Relaxed structures from a DFT study of the 180° domain wall on (11-20) in wurtzite Al0.583In0.417N

They can include metastable forms and reference structures, such as a clean host or a free molecule. Learned potentials proposed many of the starting structures, and made any amorphous part.

The alloy with the wall at one place (Al70In50N120), relaxed in r2SCAN+rVV10:
240
Lattice="10.5751 0 -0.0025 0 11.351 -0.0038 -0.0062 2.8285 24.6438" pbc="T T T"
N 8.066 3.053 0.82
Al 2.3 4.925 0.841
Al 7.613 4.919 0.809
N 8.381 8.81 0.843
N 3.04 9.082 0.825
Al 2.322 10.818 0.812
In 7.851 10.791 0.841
N 2.752 3.088 0.864
In 10.317 3.144 0.919
N 0.402 5.144 0.917
N 5.729 5.202 0.914
Al 4.956 8.814 0.889
In 10.516 8.832 0.879
N 5.69 10.496 0.865
N 0.387 10.906 0.88
In 4.997 3.235 0.996
N 8.398 5.873 2.244
N 3.105 5.856 2.257
N 2.855 0.305 2.431
Al 4.966 5.98 2.422
N 0.479 2.044 2.541
Al 2.339 2.122 2.47
Al 7.642 2.152 2.473
Al 10.271 5.97 2.457
In 7.546 7.834 2.462
In 2.513 7.901 2.521
N 5.368 7.871 2.528
In 4.988 11.582 2.513
Al 10.357 0.328 2.551
N 0.392 7.694 2.577
N 8.41 0.381 2.679
N 5.756 2.195 2.678
N 5.48 4.907 3.908
N 8.247 3.047 3.966
In 2.332 4.96 4.046
N 3.025 2.924 4.085
Al 4.951 3.082 4.131
In 7.654 5.047 4.08
N 0.17 5.183 4.146
Al 2.386 10.819 4.1
In 10.331 3.09 4.213
Al 5.055 8.884 4.162
N 8.15 8.884 4.231
In 10.274 8.854 4.191
N 3.147 9.067 4.216
Al 7.683 10.718 4.192
N 0.467 10.874 4.172
N 5.766 10.662 4.284
N 5.733 7.899 5.62
N 3.118 11.747 5.598
In 5.061 5.893 5.744
N 8.423 11.528 5.747
Al 5.023 11.698 5.71
Al 2.446 2.173 5.771
N 5.438 2.223 5.78
In 7.595 2.156 5.751
Al 10.247 5.941 5.828
N 0.29 7.688 5.847
In 2.392 7.848 5.831
Al 7.631 7.899 5.755
Al 10.331 11.692 5.772
N 0.517 2.103 5.941
N 2.947 5.81 5.878
N 8.307 6.084 5.908
N 5.802 10.897 7.227
N 8.532 3.28 7.308
N 8.113 8.891 7.266
Al 7.707 10.722 7.312
N 2.989 3.149 7.418
Al 4.939 3.138 7.394
Al 10.418 3.115 7.409
N 5.869 4.799 7.381
N 0.356 4.99 7.425
Al 2.285 4.968 7.403
Al 7.771 5.005 7.416
In 5.083 8.88 7.417
N 0.234 10.849 7.377
In 2.354 10.791 7.352
In 10.259 8.809 7.511
N 2.941 8.78 7.651
N 0.446 2.091 8.923
N 2.888 5.984 8.868
Al 2.385 2.209 9.04
In 7.667 2.231 8.961
N 5.523 2.432 9.047
In 5.024 5.855 9.045
Al 10.306 5.925 9.049
N 8.334 11.509 8.954
Al 10.278 11.645 8.987
N 8.36 5.791 9.066
Al 2.342 7.786 9.121
In 7.702 7.819 9.05
In 5.102 11.694 9.067
N 2.998 11.818 9.07
N 0.404 7.736 9.224
N 5.601 7.875 9.212
N 8.29 3.299 10.641
N 0.235 10.649 10.558
Al 7.764 10.622 10.566
N 3.013 2.945 10.75
In 10.381 3.112 10.687
Al 4.972 3.154 10.718
In 2.374 5.006 10.695
Al 7.655 5.015 10.718
N 0.272 5.169 10.678
N 3.052 8.624 10.706
Al 4.973 8.724 10.739
Al 10.374 8.764 10.719
N 8.509 8.906 10.682
N 5.838 10.435 10.659
In 2.36 10.654 10.716
N 5.694 4.954 10.889
N 8.413 11.575 12.025
Al 10.317 11.562 12.144
N 5.601 2.201 12.172
Al 10.282 5.994 12.247
In 7.773 2.178 12.296
N 8.361 5.831 12.291
Al 5.003 6.045 12.315
N 3.1 6.126 12.302
N 0.428 7.794 12.274
Al 2.404 7.831 12.304
In 7.664 7.817 12.278
N 5.478 7.864 12.326
In 5.13 11.535 12.345
N 0.427 1.971 12.39
Al 2.367 2.034 12.375
N 2.947 11.618 12.518
N 10.487 10.535 13.707
N 10.394 4.862 13.804
Al 0.543 8.801 13.891
Al 0.418 3.07 13.964
Al 8.424 4.933 13.988
N 5.191 5.195 13.96
Al 5.609 8.737 14.041
N 2.488 8.784 14.001
In 8.308 10.691 13.97
N 2.378 2.951 14.08
In 5.658 3.178 14.056
N 7.826 3.2 14.14
In 3.028 4.981 14.079
N 7.472 8.812 14.117
Al 3.127 10.599 14.097
N 5.04 10.526 14.249
N 10.441 7.944 15.382
In 0.516 11.667 15.401
N 10.219 2.268 15.479
N 5.043 7.694 15.51
N 7.692 5.724 15.597
In 0.435 5.924 15.566
Al 5.741 5.906 15.564
Al 3.138 7.859 15.588
N 2.641 11.637 15.605
N 7.547 11.885 15.565
Al 3.119 2.121 15.652
N 5.007 2.091 15.749
Al 8.319 2.261 15.66
In 8.35 7.752 15.677
Al 5.654 11.668 15.65
N 2.542 6.067 15.848
N 5.039 4.854 17.022
N 2.656 8.939 17.105
N 10.349 10.739 17.121
N 2.584 3.101 17.224
Al 5.704 3.068 17.239
Al 8.328 4.962 17.244
In 0.48 8.777 17.247
In 5.665 8.815 17.242
Al 3.193 10.778 17.194
In 0.418 3.129 17.293
N 7.686 3.111 17.313
Al 3.126 4.941 17.256
In 8.257 10.771 17.259
N 5.113 10.888 17.282
N 10.213 5.111 17.353
N 7.817 8.712 17.489
N 7.836 6.018 18.744
N 2.569 11.766 18.677
Al 3.144 2.216 18.849
In 5.717 5.827 18.801
N 5.079 2.215 18.85
Al 8.25 2.186 18.95
N 2.376 5.687 18.865
Al 0.438 5.875 18.884
In 2.94 7.761 18.919
In 0.441 11.682 18.859
Al 5.725 11.745 18.869
N 5.027 7.783 18.95
Al 8.473 7.798 18.976
N 7.641 11.736 19.043
N 10.16 2.265 19.077
N 10.418 7.698 19.056
N 10.514 4.907 20.386
N 10.261 10.484 20.438
N 5.171 10.774 20.353
N 7.556 2.978 20.528
Al 0.442 3.124 20.529
N 2.378 3.064 20.46
Al 5.641 3.063 20.465
N 4.938 4.808 20.495
Al 3.025 4.891 20.502
In 8.386 4.944 20.507
In 3.066 10.672 20.454
Al 8.373 10.676 20.476
Al 0.343 8.727 20.619
In 5.816 8.786 20.595
N 7.954 8.761 20.578
N 2.251 8.689 20.736
N 7.923 11.722 22.011
N 4.867 13.587 21.957
N 2.619 5.896 22.131
In 0.34 11.678 22.092
N 2.467 11.825 22.127
Al 2.993 13.608 22.105
Al 8.379 13.579 22.088
In 0.468 5.954 22.15
In 5.652 5.968 22.171
Al 3.046 7.773 22.222
Al 8.41 7.824 22.2
N 10.295 7.948 22.248
In 5.744 11.671 22.182
N 10.3 13.732 22.151
N 7.821 6.034 22.261
N 4.917 7.98 22.365
N 7.77 3.225 23.569
In 5.596 3.092 23.726
N 2.361 3.182 23.714
N 7.629 8.564 23.724
In 8.356 10.531 23.726
Al 0.408 3.178 23.761
N 10.241 4.866 23.766
Al 2.998 4.984 23.793
N 4.86 5.006 23.849
Al 8.346 4.994 23.756
N 2.366 8.544 23.778
Al 0.472 8.724 23.802
N 10.566 10.487 23.777
In 2.958 10.593 23.772
Al 5.724 8.808 23.853
N 5.201 10.598 23.966

The alloy with the wall at one place (Al70In50N120), relaxed in r2SCAN+rVV10:
240
Lattice="10.5751 0 -0.0099 0 11.351 -0.0088 -0.0234 2.8178 24.6439" pbc="T T T"
N 0.218 4.893 0.575
N 0.489 10.525 0.674
N 2.989 2.938 0.821
Al 10.26 3.135 0.843
N 3.025 8.818 0.829
Al 10.459 8.775 0.785
Al 2.405 10.644 0.841
In 5.144 3.123 0.853
In 2.401 4.95 0.899
Al 7.608 4.957 0.883
N 5.669 5.16 0.879
Al 4.928 8.758 0.853
In 7.724 10.64 0.899
N 8.581 8.764 1.01
N 8.265 3.197 1.062
N 5.52 10.538 1.05
In 10.427 0.352 2.307
N 0.533 2.369 2.343
N 5.481 7.736 2.321
N 0.562 7.885 2.288
N 2.984 0.307 2.406
Al 2.418 2.172 2.435
Al 4.984 5.923 2.449
In 10.311 5.933 2.361
Al 2.433 7.873 2.419
Al 4.919 0.291 2.474
N 8.321 0.53 2.489
N 8.196 5.728 2.478
In 7.595 7.745 2.543
N 5.691 2.042 2.603
Al 7.603 2.239 2.571
N 3.069 6.035 2.654
N 5.693 4.861 3.881
N 2.832 8.892 3.997
Al 2.441 10.777 4.032
N 3.043 3.123 4.055
Al 5.01 3.074 4.078
In 10.296 3.161 4.144
Al 7.606 4.938 4.075
Al 2.389 4.973 4.126
In 4.971 8.818 4.098
In 10.382 8.778 4.086
N 0.568 10.755 4.063
In 7.572 10.767 4.13
N 5.45 10.88 4.089
N 8.121 3.106 4.195
N 0.502 5.146 4.196
N 8.247 8.769 4.284
In 5.007 5.843 5.647
N 8.337 5.973 5.554
N 3.079 11.77 5.557
Al 2.459 2.233 5.723
N 5.603 2.237 5.724
Al 10.276 5.913 5.711
N 5.854 7.776 5.733
In 10.266 11.696 5.713
Al 4.989 11.757 5.678
Al 7.565 2.199 5.787
N 2.894 5.727 5.768
In 2.27 7.761 5.772
Al 7.747 7.81 5.807
N 0.576 2.263 5.899
N 8.149 11.767 5.885
N 0.138 7.724 5.963
N 0.361 4.91 7.21
N 5.71 10.796 7.153
N 8.437 2.957 7.307
Al 4.961 3.094 7.327
N 0.244 10.478 7.34
In 2.353 10.699 7.279
Al 7.607 10.71 7.34
N 3.027 3.111 7.386
Al 10.353 3.12 7.36
N 5.578 4.839 7.388
Al 2.299 4.907 7.362
In 7.693 4.963 7.358
In 5.089 8.787 7.429
Al 10.182 8.747 7.458
N 8.221 8.795 7.452
N 2.974 8.666 7.559
N 5.81 2.286 8.802
Al 7.694 2.219 8.893
N 8.092 11.711 8.882
Al 2.325 2.284 9.015
N 0.414 2.356 9.006
N 2.739 5.889 9.002
In 10.329 5.967 8.962
In 5.043 11.676 8.99
In 10.256 11.683 8.976
N 2.903 11.858 8.972
In 4.921 5.979 9.055
N 8.191 6.063 9.115
Al 2.268 7.772 9.061
Al 7.644 7.849 9.077
N 0.376 8 9.067
N 5.769 7.949 9.265
N 8.374 3.259 10.367
In 5.061 3.093 10.6
N 2.876 3.152 10.638
Al 10.315 3.19 10.566
N 0.44 4.879 10.623
Al 2.316 4.947 10.649
Al 7.712 5.034 10.614
N 3.011 8.533 10.599
N 8.348 8.6 10.625
Al 10.245 8.771 10.643
N 0.213 10.523 10.648
In 2.431 10.583 10.603
In 7.622 10.566 10.611
N 5.836 5.005 10.68
Al 4.916 8.783 10.712
N 5.381 10.585 10.814
Al 2.99 2.211 12.338
In 8.255 2.321 12.308
N 10.431 2.421 12.318
N 2.596 5.894 12.341
N 7.972 5.892 12.345
Al 3.06 7.738 12.328
Al 8.405 7.752 12.321
N 2.445 11.808 12.324
N 4.9 1.965 12.402
In 0.341 5.966 12.411
N 4.949 8.014 12.425
N 10.298 7.975 12.388
Al 5.624 11.597 12.411
In 0.305 11.717 12.373
N 7.51 11.737 12.352
In 5.727 6.06 12.482
N 7.572 8.655 13.742
N 2.295 8.708 13.764
Al 0.418 8.794 13.941
Al 5.713 8.799 13.929
Al 0.415 3.148 14
N 2.393 3.125 13.954
Al 3.054 4.944 13.956
N 10.23 4.856 14.05
Al 8.351 4.972 13.988
N 10.347 10.536 14.009
In 3.107 10.701 13.97
In 8.224 10.666 14.011
In 5.642 3.058 14.051
N 4.918 5.03 14.131
N 5.284 10.675 14.063
N 7.759 3.19 14.173
N 7.549 5.854 15.448
N 5.206 7.743 15.434
Al 3.026 2.25 15.603
N 10.25 2.373 15.637
N 2.556 5.741 15.599
Al 5.64 5.897 15.62
In 3.05 7.797 15.559
In 8.325 7.84 15.576
N 10.477 7.988 15.596
Al 8.329 2.203 15.698
In 0.451 5.926 15.694
In 0.337 11.677 15.696
Al 5.73 11.669 15.677
N 2.442 11.825 15.66
N 4.948 2.078 15.805
N 7.68 11.731 15.799
N 2.3 3.231 17.069
N 5.136 10.705 17.144
Al 5.683 3.116 17.231
Al 3.068 4.979 17.243
N 7.605 2.96 17.289
Al 0.39 3.184 17.252
N 5.043 4.98 17.252
In 8.267 4.982 17.251
Al 0.346 8.729 17.313
In 5.735 8.701 17.26
N 10.245 10.494 17.324
In 3.03 10.639 17.32
Al 8.357 10.699 17.298
N 2.249 8.648 17.364
N 7.857 8.872 17.432
N 10.398 4.966 17.456
Al 8.386 2.165 18.844
In 2.99 2.253 18.831
N 5.09 2.313 18.771
N 10.317 2.329 18.841
N 7.468 6.165 18.839
N 7.879 11.703 18.802
Al 0.462 5.929 18.941
N 2.398 5.909 18.878
Al 5.563 5.943 18.859
N 4.808 7.665 18.867
Al 2.923 7.761 18.891
Al 8.398 7.827 18.926
N 10.342 7.764 18.922
In 5.711 11.659 18.949
In 0.365 11.624 19
N 2.493 11.574 19.137
N 10.422 4.967 20.432
N 2.317 8.775 20.397
N 7.884 2.934 20.501
Al 0.344 3.147 20.494
N 2.24 3.317 20.505
Al 3.015 5.04 20.515
In 8.306 5.047 20.474
N 4.971 5.185 20.522
Al 0.388 8.73 20.543
In 5.743 3.16 20.567
In 5.682 8.649 20.552
N 7.822 8.577 20.559
Al 3.001 10.575 20.622
In 8.358 10.626 20.562
N 10.466 10.542 20.748
N 4.93 10.639 20.691
N 4.984 13.248 22.08
In 2.891 13.445 22.107
Al 8.409 13.43 22.116
N 10.405 13.444 22.125
N 2.504 5.762 22.196
Al 5.646 5.973 22.158
N 7.558 6.079 22.177
In 3.031 7.819 22.192
Al 8.336 7.803 22.213
N 10.278 7.948 22.163
N 2.347 11.396 22.22
Al 0.459 11.536 22.247
Al 5.629 11.523 22.213
N 7.529 11.733 22.177
In 0.386 5.906 22.282
N 5.132 7.753 22.405
N 7.696 2.927 23.604
N 4.986 4.97 23.591
Al 0.4 8.834 23.725
Al 0.457 3.04 23.769
In 5.514 2.956 23.785
Al 3.065 4.897 23.771
In 8.18 4.928 23.838
N 7.64 8.592 23.798
Al 5.715 8.796 23.839
N 2.304 8.952 23.809
Al 3.045 10.645 23.804
N 5.042 10.607 23.805
In 8.3 10.595 23.792
N 10.474 10.64 23.785
N 2.406 3.149 23.896
N 10.36 4.786 23.986

The alloy with the wall at one place (Al70In50N120), relaxed in r2SCAN+rVV10:
240
Lattice="10.5751 0 0 0 11.351 0 -0.0464 2.7986 24.646" pbc="T T T"
N 0.222 4.893 0.573
N 0.492 10.526 0.673
N 2.992 2.938 0.82
In 5.147 3.125 0.844
N 3.028 8.818 0.829
Al 4.93 8.759 0.845
Al 10.462 8.777 0.793
Al 2.407 10.644 0.842
Al 10.263 3.136 0.852
In 2.404 4.95 0.901
Al 7.61 4.959 0.881
N 5.671 5.161 0.871
In 7.725 10.64 0.897
N 8.584 8.765 1.009
N 5.521 10.54 1.042
N 8.269 3.199 1.061
In 10.428 0.354 2.314
N 0.535 2.372 2.343
N 5.486 7.737 2.31
N 0.564 7.887 2.286
N 2.984 0.308 2.407
Al 2.419 2.173 2.433
Al 4.986 5.925 2.439
In 10.313 5.936 2.367
Al 2.433 7.874 2.421
Al 4.919 0.295 2.464
N 8.322 0.532 2.486
N 8.198 5.731 2.477
In 7.598 7.749 2.544
N 5.693 2.044 2.592
Al 7.605 2.242 2.568
N 3.071 6.038 2.655
N 5.694 4.861 3.867
N 2.83 8.893 4.005
Al 2.442 10.779 4.037
N 3.042 3.128 4.054
Al 5.011 3.076 4.064
Al 7.606 4.94 4.075
Al 2.387 4.981 4.129
In 4.97 8.824 4.079
In 10.38 8.782 4.091
N 0.57 10.757 4.059
In 7.571 10.774 4.132
N 5.449 10.885 4.078
N 8.124 3.11 4.194
In 10.299 3.165 4.155
N 0.501 5.152 4.192
N 8.245 8.775 4.287
In 5.008 5.849 5.622
N 8.328 5.976 5.558
N 3.079 11.772 5.566
Al 2.456 2.236 5.718
N 5.605 2.24 5.699
Al 10.264 5.922 5.71
N 5.847 7.781 5.711
In 10.273 11.698 5.718
Al 4.991 11.765 5.664
Al 7.568 2.206 5.787
N 2.893 5.738 5.775
In 2.257 7.774 5.785
Al 7.738 7.812 5.806
N 0.576 2.265 5.902
N 8.158 11.774 5.883
N 0.126 7.732 5.96
N 5.73 10.796 7.119
N 0.356 4.904 7.185
N 8.444 2.966 7.319
Al 4.949 3.094 7.295
N 0.259 10.479 7.335
In 2.371 10.716 7.314
Al 7.625 10.71 7.343
N 3.028 3.124 7.38
Al 10.354 3.122 7.379
N 5.593 4.828 7.351
Al 2.283 4.912 7.365
In 7.709 4.973 7.386
In 5.061 8.813 7.384
N 8.208 8.797 7.466
Al 10.153 8.757 7.466
N 2.956 8.676 7.591
N 5.778 2.281 8.729
Al 7.669 2.2 8.866
In 4.912 5.998 8.947
In 10.405 5.961 8.944
N 8.112 11.716 8.871
Al 2.374 2.274 8.993
N 0.451 2.374 8.994
N 2.647 5.893 9.017
N 0.308 8.001 9.026
In 5.165 11.667 8.978
In 10.34 11.72 8.961
N 2.96 11.856 9.006
N 8.185 6.059 9.146
Al 2.211 7.763 9.05
Al 7.603 7.818 9.07
N 5.703 7.916 9.156
N 7.803 3.241 10.471
In 5.621 3.124 10.66
Al 0.518 3.174 10.73
N 2.449 3.176 10.736
N 10.309 4.839 10.725
Al 8.411 4.993 10.695
N 10.389 10.52 10.693
In 3.005 10.569 10.707
In 8.19 10.595 10.689
Al 2.971 4.996 10.76
N 4.834 5.03 10.795
N 2.319 8.556 10.768
N 7.655 8.572 10.799
Al 0.392 8.765 10.759
Al 5.743 8.774 10.821
N 5.225 10.572 10.832
N 4.915 1.983 12.319
Al 3.021 2.229 12.324
In 8.404 2.3 12.282
N 7.911 5.867 12.339
Al 3.049 7.785 12.319
Al 8.372 7.759 12.312
N 7.531 11.739 12.326
N 2.509 11.799 12.334
N 10.536 2.362 12.352
N 2.562 5.924 12.394
In 0.405 5.955 12.38
In 5.733 6.026 12.406
N 4.941 8.029 12.354
N 10.26 7.975 12.354
In 0.417 11.644 12.354
Al 5.665 11.599 12.367
N 7.573 8.64 13.777
N 2.295 8.714 13.795
Al 0.404 8.778 13.947
Al 5.708 8.785 13.92
In 5.669 3.044 14.018
Al 0.449 3.14 14.027
N 2.428 3.122 13.967
N 10.24 4.848 14.036
Al 3.075 4.943 13.984
Al 8.354 4.949 13.986
N 10.356 10.525 14.015
In 3.137 10.697 14.012
N 5.311 10.68 14.042
In 8.226 10.66 14.004
N 7.791 3.157 14.147
N 4.942 5.025 14.11
N 7.559 5.834 15.447
N 5.2 7.734 15.421
Al 3.049 2.249 15.607
N 2.562 5.733 15.615
Al 5.65 5.887 15.603
In 3.046 7.786 15.572
In 8.327 7.824 15.589
N 10.479 7.97 15.608
Al 8.344 2.196 15.69
N 10.268 2.367 15.655
In 0.452 5.907 15.683
In 0.344 11.667 15.692
Al 5.752 11.665 15.666
N 2.45 11.829 15.675
N 4.972 2.075 15.783
N 7.698 11.722 15.798
N 2.315 3.225 17.075
N 5.144 10.7 17.131
Al 5.697 3.111 17.219
N 5.054 4.974 17.246
In 5.74 8.693 17.247
N 7.617 2.951 17.283
Al 0.405 3.176 17.259
Al 3.079 4.972 17.251
In 8.277 4.972 17.252
Al 0.351 8.719 17.313
N 10.253 10.485 17.332
In 3.038 10.633 17.328
Al 8.367 10.69 17.296
N 2.253 8.644 17.373
N 7.86 8.865 17.438
N 10.409 4.958 17.466
In 3.001 2.246 18.835
Al 8.395 2.158 18.84
N 5.101 2.305 18.759
N 7.477 6.158 18.838
N 7.889 11.696 18.799
N 10.326 2.322 18.854
Al 0.47 5.923 18.94
N 2.406 5.904 18.882
Al 5.572 5.938 18.853
N 4.816 7.66 18.86
Al 2.93 7.756 18.895
Al 8.404 7.82 18.928
N 10.348 7.758 18.933
In 5.721 11.651 18.939
In 0.372 11.617 18.998
N 2.5 11.569 19.141
N 10.429 4.962 20.442
N 2.325 8.771 20.399
N 7.891 2.929 20.496
Al 0.352 3.142 20.494
N 2.248 3.313 20.506
Al 3.023 5.037 20.516
In 8.313 5.041 20.473
N 4.979 5.18 20.518
In 5.689 8.645 20.545
Al 0.394 8.726 20.542
In 5.75 3.154 20.556
N 7.828 8.572 20.56
Al 3.009 10.571 20.624
In 8.364 10.621 20.561
N 4.938 10.636 20.685
N 10.473 10.538 20.758
N 4.99 13.245 22.072
In 2.897 13.442 22.109
Al 8.415 13.428 22.113
N 10.411 13.442 22.135
N 2.51 5.759 22.195
Al 5.653 5.97 22.154
N 7.564 6.075 22.175
In 3.038 7.816 22.195
Al 8.342 7.8 22.213
N 10.284 7.945 22.173
N 2.353 11.393 22.219
Al 0.465 11.533 22.246
Al 5.635 11.52 22.207
N 7.535 11.73 22.174
In 0.391 5.904 22.28
N 5.138 7.75 22.4
N 7.702 2.926 23.601
N 4.99 4.968 23.585
Al 0.405 8.833 23.724
Al 0.462 3.039 23.768
In 5.521 2.955 23.775
Al 3.07 4.895 23.77
In 8.186 4.927 23.837
N 7.645 8.592 23.796
Al 5.72 8.796 23.832
N 2.309 8.95 23.81
Al 3.048 10.643 23.804
N 5.045 10.607 23.799
In 8.305 10.594 23.791
N 10.478 10.639 23.795
N 2.412 3.147 23.896
N 10.365 4.785 23.995

The alloy with the wall at one place (Al70In50N120), relaxed in r2SCAN+rVV10:
240
Lattice="10.5751 0 0 0 11.351 0 -0.0464 2.7986 24.646" pbc="T T T"
N 0.221 4.891 0.581
N 0.493 10.524 0.68
N 2.993 2.938 0.827
N 3.029 8.818 0.836
Al 10.462 8.774 0.801
Al 2.408 10.643 0.848
In 5.147 3.123 0.855
Al 10.263 3.134 0.858
In 2.404 4.949 0.908
Al 7.61 4.957 0.888
N 5.671 5.159 0.881
Al 4.932 8.758 0.855
In 7.726 10.639 0.905
N 8.584 8.764 1.016
N 8.268 3.197 1.069
N 5.522 10.539 1.052
In 10.429 0.352 2.321
N 0.536 2.369 2.348
N 5.487 7.737 2.322
N 0.566 7.885 2.293
N 2.987 0.308 2.412
Al 2.421 2.172 2.44
Al 4.988 5.924 2.45
In 10.314 5.934 2.376
Al 2.436 7.874 2.426
Al 4.921 0.294 2.475
N 8.323 0.531 2.494
N 8.199 5.729 2.483
N 5.693 2.043 2.606
Al 7.605 2.24 2.577
In 7.6 7.747 2.552
N 3.073 6.037 2.66
N 5.697 4.863 3.88
N 2.835 8.894 4.006
Al 2.444 10.779 4.04
N 3.045 3.128 4.06
Al 5.012 3.077 4.08
Al 7.609 4.939 4.08
Al 2.39 4.978 4.133
In 4.975 8.823 4.094
In 10.388 8.78 4.1
N 0.572 10.757 4.067
In 7.576 10.77 4.14
N 5.454 10.884 4.089
N 8.123 3.107 4.202
In 10.298 3.162 4.157
N 0.505 5.146 4.199
N 8.254 8.772 4.291
In 5.008 5.853 5.638
N 8.341 5.975 5.559
N 3.08 11.774 5.565
Al 2.46 2.238 5.726
N 5.604 2.24 5.723
Al 10.28 5.915 5.723
N 5.862 7.782 5.725
In 10.271 11.698 5.727
Al 4.991 11.762 5.675
Al 7.566 2.201 5.796
N 2.894 5.736 5.776
In 2.275 7.772 5.787
Al 7.754 7.813 5.813
N 0.577 2.265 5.903
N 8.155 11.77 5.894
N 0.144 7.725 5.964
N 5.719 10.803 7.144
N 0.361 4.907 7.211
N 8.433 2.958 7.321
Al 4.965 3.099 7.326
N 0.248 10.481 7.342
In 2.355 10.712 7.298
N 3.026 3.121 7.389
Al 10.347 3.117 7.373
N 5.579 4.843 7.371
Al 2.299 4.917 7.369
In 7.693 4.966 7.364
In 5.1 8.797 7.418
Al 7.614 10.714 7.352
Al 10.194 8.747 7.471
N 8.235 8.796 7.464
N 2.984 8.681 7.578
N 5.807 2.314 8.81
Al 7.694 2.223 8.911
N 8.077 11.702 8.903
N 0.401 2.349 9.003
Al 2.308 2.288 8.996
N 2.737 5.901 9.014
In 4.933 5.982 9.031
In 10.319 5.963 8.963
In 5.059 11.695 8.971
In 10.242 11.667 8.996
N 2.916 11.873 8.985
N 8.175 6.051 9.134
Al 2.285 7.787 9.077
Al 7.667 7.855 9.091
N 0.382 7.994 9.061
N 5.784 7.957 9.235
N 8.401 3.256 10.412
In 4.951 3.079 10.605
N 2.816 3.17 10.644
Al 10.325 3.166 10.599
N 0.418 4.884 10.639
Al 7.661 5.033 10.648
N 0.331 10.492 10.614
In 2.461 10.619 10.649
Al 2.273 4.988 10.676
N 5.794 4.991 10.693
N 3.057 8.524 10.668
N 8.375 8.574 10.697
Al 10.275 8.746 10.679
Al 4.952 8.759 10.72
In 7.569 10.565 10.663
N 5.393 10.593 10.799
N 5.644 1.977 12.248
In 7.795 2.266 12.211
Al 2.297 7.741 12.226
Al 7.589 7.746 12.231
N 0.385 7.96 12.249
N 5.67 8.011 12.249
N 8.356 11.646 12.236
Al 2.304 2.278 12.267
N 0.366 2.373 12.255
N 2.763 5.891 12.313
N 8.073 5.894 12.316
In 5.02 6.03 12.337
In 10.296 5.971 12.284
Al 4.975 11.626 12.328
In 10.488 11.654 12.29
N 3.048 11.889 12.284
N 2.395 8.712 13.841
N 7.654 8.69 13.855
Al 5.771 8.838 13.938
Al 0.392 3.149 14.029
N 2.375 3.128 14.01
Al 2.997 4.924 14.007
Al 8.282 4.93 13.998
Al 0.496 8.782 13.977
N 5.264 10.698 14.015
In 5.594 3.059 14.057
N 10.186 4.83 14.052
N 10.479 10.514 14.051
In 3.008 10.71 14.058
In 8.268 10.663 14.062
N 7.76 3.151 14.164
N 4.873 5.009 14.164
N 5.223 7.742 15.402
N 7.543 5.836 15.461
Al 3.024 2.259 15.628
N 2.533 5.738 15.627
Al 5.648 5.897 15.6
In 3.085 7.771 15.595
In 8.364 7.804 15.607
N 10.508 7.963 15.606
Al 5.726 11.66 15.644
Al 8.321 2.2 15.691
N 10.241 2.369 15.659
In 0.434 5.897 15.669
In 0.332 11.684 15.728
N 2.433 11.848 15.725
N 4.941 2.067 15.803
N 7.68 11.727 15.811
N 2.298 3.233 17.093
N 5.145 10.695 17.125
Al 5.682 3.113 17.23
In 5.749 8.688 17.247
N 7.601 2.949 17.293
Al 0.389 3.182 17.266
Al 3.065 4.976 17.261
N 5.042 4.981 17.251
In 8.264 4.968 17.262
Al 0.36 8.715 17.319
N 10.244 10.477 17.348
In 3.043 10.627 17.349
Al 8.358 10.685 17.31
N 2.26 8.643 17.381
N 7.865 8.858 17.446
N 10.395 4.962 17.467
In 2.99 2.247 18.845
Al 8.386 2.157 18.847
N 5.09 2.304 18.769
N 7.471 6.157 18.848
N 7.881 11.694 18.809
N 10.317 2.32 18.859
Al 0.463 5.923 18.943
N 2.4 5.906 18.891
Al 5.566 5.938 18.86
N 4.815 7.662 18.861
Al 2.929 7.756 18.904
Al 8.403 7.818 18.938
N 10.348 7.757 18.939
In 5.714 11.65 18.937
In 0.367 11.615 19.01
N 2.495 11.57 19.154
N 10.424 4.96 20.447
N 2.323 8.771 20.409
N 7.885 2.927 20.504
Al 0.346 3.141 20.502
N 2.242 3.313 20.516
Al 3.018 5.036 20.525
In 8.308 5.039 20.481
N 4.974 5.18 20.525
In 5.744 3.153 20.565
In 5.686 8.644 20.55
N 7.826 8.57 20.568
Al 0.392 8.724 20.55
Al 3.006 10.571 20.635
In 8.36 10.619 20.57
N 4.936 10.636 20.689
N 10.468 10.536 20.768
N 4.987 13.244 22.081
In 2.894 13.441 22.117
Al 8.412 13.426 22.121
N 10.407 13.44 22.142
N 2.507 5.758 22.204
Al 5.65 5.969 22.162
N 7.562 6.074 22.184
In 3.036 7.815 22.203
Al 8.34 7.798 22.221
N 10.282 7.943 22.18
N 2.351 11.392 22.229
Al 5.633 11.519 22.214
N 7.533 11.729 22.183
In 0.389 5.901 22.285
Al 0.462 11.532 22.255
N 5.137 7.75 22.407
N 7.7 2.924 23.609
N 4.989 4.967 23.595
Al 0.403 8.831 23.731
Al 0.461 3.038 23.776
In 5.519 2.953 23.785
Al 3.068 4.895 23.779
In 8.184 4.925 23.845
N 7.644 8.59 23.804
Al 5.719 8.794 23.84
N 2.308 8.95 23.818
Al 3.049 10.642 23.812
N 5.045 10.605 23.807
In 8.304 10.592 23.799
N 10.477 10.637 23.803
N 2.41 3.147 23.904
N 10.363 4.783 24.001
